Relaxed surfaces of MnTe (Fm-3m)

Miller indices refer to the conventional cell with roughly a = 5.9 Å. A slab's termination, or an adsorbate's site, needn't be the most stable one. Unless it was free, the lattice is the bulk crystal's, which may come from another functional.

A (100) slab (6 Mn and 6 Te atoms), relaxed in RPBE:
12
Lattice="4.1448 0 0 0 8.3044 0 0 0 20.1469" pbc="T T F"
Te 2.072 2.036 7.071
Te 2.072 6.188 7.071
Mn 0 4.07 7.309
Mn 0 8.222 7.309
Mn 2.072 2.069 10.073
Te 0 4.145 10.073
Mn 2.072 6.221 10.073
Te 0 8.297 10.073
Mn 0 0.068 12.838
Mn 0 4.22 12.838
Te 2.072 2.101 13.076
Te 2.072 6.253 13.076

A (100) slab with O added as an adsorbate (12 Mn, 1 O and 12 Te atoms, net moment 1.6 μB), relaxed in RPBE with the first 16 atoms held:
25
Lattice="8.2897 0 0 0 8.3044 0 0 0 20.1469" pbc="T T F"
Te 2.072 2.036 5.821
Te 6.217 2.036 5.821
Te 2.072 6.188 5.821
Te 6.217 6.188 5.821
Mn 0 4.07 6.059
Mn 4.145 4.07 6.059
Mn 0 8.222 6.059
Mn 4.145 8.222 6.059
Mn 2.072 2.069 8.823
Mn 6.217 2.069 8.823
Te 0 4.145 8.823
Te 4.145 4.145 8.823
Mn 2.072 6.221 8.823
Mn 6.217 6.221 8.823
Te 0 8.297 8.823
Te 4.145 8.297 8.823
Mn 3.401 0.582 11.389
Mn 7.686 0.512 11.501
Mn 0.579 4.499 11.484
Te 5.601 2.136 11.716
Te 6.75 6.215 11.745
Te 2.562 6.274 11.836
Te 1.409 2.075 12.355
Mn 4.67 4.73 12.365
O 4.523 4.499 13.954

A (100) slab (12 Mn and 12 Te atoms), relaxed in RPBE with the first 16 atoms held:
24
Lattice="8.2897 0 0 0 8.3044 0 0 0 20.1469" pbc="T T F"
Te 2.072 2.036 5.821
Te 6.217 2.036 5.821
Te 2.072 6.188 5.821
Te 6.217 6.188 5.821
Mn 0 4.07 6.059
Mn 4.145 4.07 6.059
Mn 0 8.222 6.059
Mn 4.145 8.222 6.059
Mn 2.072 2.069 8.823
Mn 6.217 2.069 8.823
Te 0 4.145 8.823
Te 4.145 4.145 8.823
Mn 2.072 6.221 8.823
Mn 6.217 6.221 8.823
Te 0 8.297 8.823
Te 4.145 8.297 8.823
Mn 3.519 0.476 11.455
Mn 7.673 0.467 11.458
Mn 0.598 4.599 11.472
Mn 4.75 4.597 11.473
Te 1.47 2.098 12.033
Te 5.619 2.094 12.018
Te 2.655 6.252 11.962
Te 6.801 6.253 11.983
